Relaxed point defects in NbGe2 (P6222)

Each is one defect in a periodic cell, named by the atoms that it adds and removes. Nearby atoms may have rearranged, and its site needn't be the most stable one. Unless it was free, the lattice is the bulk crystal's, which may come from another functional.

One interstitial He atom (Ge12HeNb6), relaxed in r2SCAN with the lattice free:
19
Lattice="-2.5227 -4.3942 0.0202 -5.0454 0 0 0.0001 0.0631 -13.6426" pbc="T T T"
Ge -3.661 -3.585 -11.42
Nb -6.202 -2.138 -11.385
Ge -3.698 -0.673 -11.399
Ge -6.284 -3.641 -9.168
Nb -3.706 -2.136 -9.158
Ge -1.174 -0.576 -9.194
Ge -5.664 -1.9 -7.076
He -4.45 0.016 -6.832
Nb -2.465 0.016 -6.832
Ge -3.141 -2.461 -6.567
Nb -6.229 -2.226 -4.485
Ge -3.762 -0.721 -4.475
Ge -3.697 -3.785 -4.449
Nb -3.679 -2.223 -2.258
Ge -6.22 -3.688 -2.244
Ge -1.138 -0.776 -2.222
Ge -2.415 -2.975 -0.002
Ge -4.937 -1.449 0.002
Nb -2.433 -0.015 -0.01
